Relaxed structures: I4/mmm WSi2(101) on Cm B4C(010)

9 cells of WSi2(101) on 3 of B4C(010), with [1-5-1] along [100]; the film is strained by −1.2% and −3.4% in the plane and +1.4% along its normal. The learned potential PET-MAD placed the film on the substrate, for up to three pairs of terminations. DFT then relaxed up to 6 Å on each side of the interface, with the rest of the substrate held and the rest of the film rigid, and the same atoms of each slab alone.

The strained slab of I4/mmm WSi2(101) alone (72 Si and 36 W atoms), relaxed in r2SCAN+rVV10:
108
Lattice="-4.2107 7.6664 0 -10.9132 -7.6664 0 0 0 24" pbc="T T F"
Si -8.997 -6.112 6.549
Si -11.614 -4.409 6.549
Si -5.36 -3.557 6.549
Si -7.976 -1.853 6.549
Si -1.722 -1.002 6.549
Si -10.592 -0.15 6.549
Si -4.338 0.702 6.549
Si -6.954 2.406 6.549
Si -3.316 4.961 6.549
W -11.281 -6.719 7.546
W -7.643 -4.163 7.546
W -10.259 -2.459 7.546
W -4.006 -1.608 7.546
W -12.876 -0.756 7.546
W -6.622 0.096 7.546
W -9.238 1.8 7.546
W -2.984 2.652 7.546
W -5.6 4.355 7.546
Si -9.934 -4.758 8.447
Si -12.55 -3.054 8.447
Si -6.296 -2.203 8.447
Si -8.912 -0.499 8.447
Si -2.658 0.353 8.447
Si -11.528 1.205 8.447
Si -5.274 2.057 8.447
Si -7.891 3.76 8.447
Si -4.253 6.316 8.447
Si -8.608 -2.802 9.472
Si -11.225 -1.099 9.472
Si -4.971 -0.247 9.472
Si -13.841 0.605 9.472
Si -7.587 1.457 9.472
Si -1.333 2.309 9.472
Si -10.203 3.161 9.472
Si -3.949 4.012 9.472
Si -6.565 5.716 9.472
W -8.296 -5.124 10.504
W -10.912 -3.42 10.504
W -4.658 -2.568 10.504
W -13.528 -1.716 10.504
W -7.274 -0.864 10.504
W -1.021 -0.013 10.504
W -9.891 0.839 10.504
W -3.637 1.691 10.504
W -6.253 3.395 10.504
Si -10.605 -5.738 11.492
Si -6.967 -3.183 11.492
Si -9.583 -1.479 11.492
Si -3.329 -0.628 11.492
Si -12.199 0.224 11.492
Si -5.945 1.076 11.492
Si -8.562 2.78 11.492
Si -2.308 3.632 11.492
Si -4.924 5.335 11.492
Si -9.281 -3.787 12.501
Si -11.897 -2.084 12.501
Si -5.643 -1.232 12.501
Si -14.513 -0.38 12.501
Si -8.259 0.472 12.501
Si -2.006 1.324 12.501
Si -10.876 2.175 12.501
Si -4.622 3.027 12.501
Si -7.238 4.731 12.501
W -8.968 -6.102 13.478
W -11.584 -4.398 13.478
W -5.33 -3.546 13.478
W -7.946 -1.843 13.478
W -1.692 -0.991 13.478
W -10.562 -0.139 13.478
W -4.309 0.713 13.478
W -6.925 2.417 13.478
W -3.287 4.972 13.478
Si -11.269 -6.709 14.514
Si -7.632 -4.153 14.514
Si -10.248 -2.45 14.514
Si -3.994 -1.598 14.514
Si -12.864 -0.746 14.514
Si -6.61 0.106 14.514
Si -9.226 1.81 14.514
Si -2.972 2.661 14.514
Si -5.588 4.365 14.514
Si -9.937 -4.748 15.52
Si -12.553 -3.045 15.52
Si -6.299 -2.193 15.52
Si -8.915 -0.489 15.52
Si -2.662 0.363 15.52
Si -11.532 1.214 15.52
Si -5.278 2.066 15.52
Si -7.894 3.77 15.52
Si -4.256 6.325 15.52
W -8.598 -2.799 16.426
W -11.215 -1.095 16.426
W -4.961 -0.244 16.426
W -13.831 0.608 16.426
W -7.577 1.46 16.426
W -1.323 2.312 16.426
W -10.193 3.164 16.426
W -3.939 4.016 16.426
W -6.555 5.719 16.426
Si -8.274 -5.11 17.422
Si -10.89 -3.407 17.422
Si -4.637 -2.555 17.422
Si -13.507 -1.703 17.422
Si -7.253 -0.851 17.422
Si -0.999 0.001 17.422
Si -9.869 0.852 17.422
Si -3.615 1.704 17.422
Si -6.231 3.408 17.422

The interface (216 B, 54 C, 72 Si and 36 W atoms), relaxed in r2SCAN+rVV10:
378
Lattice="-4.2107 7.6664 0 -10.9132 -7.6664 0 0 0 43.2" pbc="T T F"
B -13.189 0.155 7.155
B -8.148 0.155 7.155
B -3.107 0.155 7.155
B -9.268 -6 7.403
B -8.437 1.666 7.403
B -3.396 1.666 7.403
B -10.441 -7.148 7.784
B -9.61 0.518 7.784
B -4.569 0.518 7.784
B -13.008 -1.323 7.897
B -7.966 -1.323 7.897
B -2.925 -1.323 7.897
B -12.078 1.213 8.248
B -7.037 1.213 8.248
B -1.996 1.213 8.248
C -8.681 -5.173 8.549
C -7.85 2.494 8.549
C -2.809 2.494 8.549
C -10.808 0.466 8.64
C -5.767 0.466 8.64
C -0.726 0.466 8.64
B -8.012 -3.769 8.704
C -8.864 -2.376 8.701
C -3.822 -2.376 8.701
B -11.478 -1.01 8.693
B -6.437 -1.01 8.693
B -7.182 3.897 8.704
B -2.14 3.897 8.704
C -2.992 5.29 8.701
B -5.606 6.657 8.693
B -10.519 -2.452 8.813
B -5.477 -2.452 8.813
B -4.647 5.214 8.813
B -11.523 -3.641 9.577
B -6.482 -3.641 9.577
B -12.99 -1.131 9.649
B -7.948 -1.131 9.649
B -2.907 -1.131 9.649
B -5.651 4.025 9.577
B -10.9 -6.654 9.998
B -9.35 -5.713 9.988
B -10.07 1.012 9.998
B -5.028 1.012 9.998
B -8.519 1.953 9.988
B -3.478 1.953 9.988
B -12.992 -2.816 10.156
B -7.951 -2.816 10.156
B -11.523 -1.926 10.165
B -6.482 -1.926 10.165
B -7.12 4.85 10.156
B -5.651 5.741 10.165
B -10.898 -4.936 10.519
B -13.591 0.205 10.535
B -8.549 0.205 10.535
B -3.508 0.205 10.535
B -10.067 2.73 10.519
B -5.026 2.73 10.519
B -10.919 -7.652 11.444
B -9.344 -4.74 11.441
B -10.089 0.014 11.444
B -5.047 0.014 11.444
B -12.58 1.423 11.424
B -7.539 1.423 11.424
B -2.498 1.423 11.424
C -10.943 1.492 11.425
C -5.902 1.492 11.425
C -0.86 1.492 11.425
B -8.513 2.927 11.441
B -3.472 2.927 11.441
C -8.681 -3.299 11.483
B -9.756 -2.356 11.485
B -4.714 -2.356 11.485
C -10.805 -1.384 11.473
C -5.764 -1.384 11.473
C -7.85 4.367 11.483
C -2.809 4.367 11.483
B -3.884 5.31 11.485
C -4.933 6.282 11.473
B -10.883 -4.933 12.343
B -10.053 2.734 12.343
B -5.011 2.734 12.343
B -13.594 0.189 12.351
B -8.553 0.189 12.351
B -3.511 0.189 12.351
B -12.98 -2.817 12.802
B -7.939 -2.817 12.802
B -11.483 -1.911 12.816
B -6.441 -1.911 12.816
B -7.108 4.849 12.802
B -5.611 5.756 12.816
B -10.874 -6.65 12.879
B -9.377 -5.744 12.865
B -10.044 1.016 12.879
B -5.003 1.016 12.879
B -8.547 1.923 12.865
B -3.506 1.923 12.865
B -11.489 -3.645 13.33
B -6.447 -3.645 13.33
B -12.989 -1.1 13.338
B -7.947 -1.1 13.338
B -2.906 -1.1 13.338
B -5.617 4.022 13.33
C -8.718 -5.231 14.239
B -7.978 -3.835 14.239
B -10.486 -2.415 14.239
B -5.445 -2.415 14.239
C -8.833 -2.328 14.239
C -3.792 -2.328 14.239
B -11.45 -0.895 14.239
B -6.409 -0.895 14.239
B -1.368 -0.895 14.239
C -10.776 0.557 14.239
C -5.735 0.557 14.239
C -0.693 0.557 14.239
B -11.865 1.486 14.239
B -6.824 1.486 14.239
B -1.782 1.486 14.239
C -7.887 2.435 14.239
C -2.846 2.435 14.239
B -7.147 3.832 14.239
B -2.106 3.832 14.239
B -4.614 5.252 14.239
C -2.962 5.339 14.239
B -11.489 -3.645 15.147
B -6.447 -3.645 15.147
B -12.989 -1.1 15.139
B -7.947 -1.1 15.139
B -2.906 -1.1 15.139
B -5.617 4.022 15.147
B -10.874 -6.65 15.598
B -9.377 -5.744 15.612
B -10.044 1.016 15.598
B -5.003 1.016 15.598
B -8.547 1.923 15.612
B -3.506 1.923 15.612
B -12.98 -2.817 15.675
B -7.939 -2.817 15.675
B -11.483 -1.911 15.661
B -6.441 -1.911 15.661
B -7.108 4.849 15.675
B -5.611 5.756 15.661
B -10.883 -4.933 16.134
B -13.594 0.189 16.126
B -8.553 0.189 16.126
B -3.511 0.189 16.126
B -10.053 2.734 16.134
B -5.011 2.734 16.134
B -9.345 -4.728 17.034
C -8.671 -3.277 17.034
B -9.759 -2.347 17.034
B -4.718 -2.347 17.034
C -10.823 -1.398 17.034
C -5.782 -1.398 17.034
B -10.083 -0.002 17.034
B -5.042 -0.002 17.034
B -12.591 1.418 17.034
B -7.55 1.418 17.034
B -2.509 1.418 17.034
C -10.939 1.506 17.034
C -5.897 1.506 17.034
C -0.856 1.506 17.034
B -8.514 2.938 17.034
B -3.473 2.938 17.034
C -7.84 4.39 17.034
C -2.799 4.39 17.034
B -3.888 5.319 17.034
C -4.951 6.268 17.034
B -4.211 7.665 17.034
B -10.883 -4.933 17.935
B -13.594 0.189 17.943
B -8.553 0.189 17.943
B -3.511 0.189 17.943
B -10.053 2.734 17.935
B -5.011 2.734 17.935
B -12.98 -2.817 18.394
B -7.939 -2.817 18.394
B -11.483 -1.911 18.408
B -6.441 -1.911 18.408
B -7.108 4.849 18.394
B -5.611 5.756 18.408
B -10.874 -6.65 18.471
B -9.377 -5.744 18.457
B -10.044 1.016 18.471
B -5.003 1.016 18.471
B -8.547 1.923 18.457
B -3.506 1.923 18.457
B -11.489 -3.645 18.922
B -6.447 -3.645 18.922
B -12.989 -1.1 18.93
B -7.947 -1.1 18.93
B -2.906 -1.1 18.93
B -5.617 4.022 18.922
C -0.732 0.532 19.745
C -8.693 -5.198 19.783
B -13.012 -3.827 19.849
B -7.986 -3.802 19.838
B -10.484 -2.412 19.846
C -8.844 -2.314 19.844
B -11.452 -0.915 19.82
B -1.384 -0.908 19.829
C -10.795 0.53 19.758
C -5.722 0.551 19.827
B -11.879 1.472 19.806
B -6.815 1.484 19.837
B -1.801 1.479 19.778
C -7.866 2.449 19.794
C -2.843 2.445 19.811
B -7.138 3.844 19.849
B -4.609 5.248 19.836
C -2.96 5.327 19.847
B -5.453 -2.404 19.877
C -3.794 -2.331 19.872
B -6.415 -0.896 19.872
B -12.989 -1.126 20.72
B -11.476 -3.639 20.768
B -6.481 -3.606 20.77
B -7.967 -1.096 20.791
B -2.907 -1.124 20.791
B -5.595 4.031 20.759
B -10.852 -6.688 21.013
B -9.425 -5.757 21.059
B -10.063 1.033 21.055
B -8.559 1.956 21.131
B -4.977 1.004 21.162
B -3.47 1.906 21.179
B -12.951 -2.843 21.321
B -8.045 -2.811 21.322
B -11.466 -1.879 21.287
B -7.102 4.833 21.33
B -5.574 5.752 21.269
B -6.47 -1.895 21.358
B -13.6 0.193 21.577
B -10.092 2.721 21.617
B -10.894 -5.004 21.67
B -8.577 0.237 21.73
B -4.977 2.726 21.719
B -3.535 0.185 21.788
B -12.616 1.403 22.337
C -11.044 1.503 22.288
B -15.069 0.013 22.445
B -2.386 1.389 22.418
C -0.818 1.359 22.373
B -7.477 1.497 22.393
C -5.925 1.54 22.42
B -9.378 -4.84 22.54
B -10.158 0.149 22.542
C -8.914 -3.317 22.609
C -4.788 6.242 22.578
C -10.86 -1.24 22.663
B -5.142 0.134 22.725
B -3.42 2.83 22.671
B -8.56 2.866 22.655
C -7.834 4.397 22.74
C -2.661 4.299 22.759
B -4.725 -2.327 22.857
C -5.826 -1.378 22.875
B -3.787 5.256 22.931
B -10.102 -2.487 23.182
B -10.185 2.338 23.333
B -10.75 -5.581 23.403
B -5.047 2.423 23.522
B -8.007 -3.213 23.871
Si -8.6 0.951 23.893
B -11.535 -1.661 24.033
B -5.242 5.602 23.984
B -12.66 -3.073 24.079
Si -3.426 1.183 24.093
B -6.972 4.788 24.127
B -6.507 -2.227 24.204
B -6.731 -4.191 24.254
B -5.629 3.808 24.529
B -10.907 -3.167 24.597
Si -9.382 -6.219 25.117
Si -11.747 -4.918 25.073
Si -8.226 -1.817 25.326
Si -2.163 -1.067 25.332
Si -3.713 4.856 25.324
Si -10.955 -0.177 25.407
Si -5.463 -3.528 25.491
W -12.252 -2.213 26.213
W -9.628 -3.887 26.32
W -8.648 0.352 26.329
W -11.308 2.121 26.271
W -4.005 7.141 26.321
W -6.03 -1.341 26.429
W -2.38 1.173 26.364
W -4.927 2.874 26.359
W -7.51 4.592 26.352
Si -12.623 0.097 27.22
Si -8.895 2.64 27.249
Si -10.98 -5.858 27.251
Si -7.332 -3.257 27.305
Si -9.957 -1.575 27.282
Si -3.728 -0.764 27.294
Si -6.32 0.974 27.291
Si -2.668 3.494 27.28
Si -5.262 5.191 27.321
Si -11.287 -3.554 28.243
Si -8.675 -5.268 28.273
Si -5.028 -2.703 28.316
Si -13.92 -1.838 28.278
Si -7.627 -0.995 28.33
Si -1.386 -0.17 28.299
Si -10.289 0.726 28.27
Si -3.994 1.508 28.289
Si -6.603 3.228 28.273
W -8.993 -2.943 29.294
W -11.608 -1.238 29.285
W -14.211 0.46 29.304
W -7.963 1.312 29.304
W -1.695 2.168 29.297
W -10.577 3.014 29.299
W -4.3 3.856 29.302
W -6.929 5.561 29.309
W -5.335 -0.387 29.35
Si -10.314 -4.888 30.297
Si -12.92 -3.184 30.299
Si -6.676 -2.331 30.312
Si -9.304 -0.626 30.303
Si -3.027 0.221 30.309
Si -11.911 1.078 30.3
Si -5.645 1.927 30.31
Si -8.27 3.628 30.302
Si -4.623 6.178 30.308
Si -7.994 -4.281 31.312
Si -10.61 -2.577 31.312
Si -4.356 -1.725 31.312
Si -13.227 -0.874 31.312
Si -6.973 -0.022 31.312
Si -0.719 0.83 31.312
Si -9.589 1.682 31.312
Si -3.335 2.534 31.312
Si -5.951 4.237 31.312
W -9.329 -6.226 32.288
W -11.945 -4.522 32.288
W -5.691 -3.67 32.288
W -8.307 -1.967 32.288
W -2.054 -1.115 32.288
W -10.924 -0.263 32.288
W -4.67 0.589 32.288
W -7.286 2.293 32.288
W -3.648 4.848 32.288
Si -9.644 -3.915 33.325
Si -12.26 -2.211 33.325
Si -6.006 -1.36 33.325
Si -8.622 0.344 33.325
Si -2.368 1.196 33.325
Si -11.238 2.048 33.325
Si -4.984 2.9 33.325
Si -7.601 4.603 33.325
Si -3.963 7.159 33.325
Si -10.976 -5.875 34.331
Si -7.338 -3.32 34.331
Si -9.954 -1.616 34.331
Si -3.701 -0.764 34.331
Si -12.571 0.087 34.331
Si -6.317 0.939 34.331
Si -8.933 2.643 34.331
Si -2.679 3.495 34.331
Si -5.295 5.198 34.331
W -8.677 -5.269 35.237
W -11.293 -3.566 35.237
W -5.039 -2.714 35.237
W -13.909 -1.862 35.237
W -7.655 -1.01 35.237
W -1.401 -0.158 35.237
W -10.271 0.694 35.237
W -4.018 1.545 35.237
W -6.634 3.249 35.237
Si -9.001 -2.958 36.233
Si -11.617 -1.254 36.233
Si -5.363 -0.402 36.233
Si -14.233 0.449 36.233
Si -7.979 1.301 36.233
Si -1.725 2.153 36.233
Si -10.595 3.005 36.233
Si -4.342 3.857 36.233
Si -6.958 5.56 36.233
